Relaxed crystal structures

U2Co3Al9 (Cmcm), relaxed in r2SCAN:
{"group": "Cmcm", "cell": {"a": 12.743, "b": 7.5, "c": 9.167}, "sites": [["U", "8g", 0.1595, 0.1687, 0.25], ["Co", "4a", 0, 0, 0], ["Co", "8e", 0.3276, 0, 0], ["Al", "4c", 0, 0.8715, 0.25], ["Al", "8f", 0, 0.3337, 0.0406], ["Al", "8g", 0.1064, 0.5519, 0.25], ["Al", "16h", 0.1679, 0.1681, 0.5714]]}

UCoAl4 (P-62m), relaxed in r2SCAN:
{"group": "P-62m", "cell": {"a": 9.13, "c": 4.103}, "sites": [["U", "3f", 0.4062, 0, 0], ["Co", "1a", 0, 0, 0], ["Co", "2c", "1/3", "2/3", 0], ["Al", "3f", 0.7446, 0, 0], ["Al", "3g", 0.1663, 0, 0.5], ["Al", "6k", 0.1845, 0.7039, 0.5]]}

PrCoAl4 (Pmma), relaxed in r2SCAN:
{"group": "Pmma", "cell": {"a": 7.661, "b": 4.019, "c": 6.911}, "sites": [["Pr", "2e", 0.25, 0, 0.3855], ["Co", "2e", 0.25, 0, 0.8194], ["Al", "2a", 0, 0, 0], ["Al", "2f", 0.25, 0.5, 0.0414], ["Al", "4j", 0.0718, 0.5, 0.7053]]}
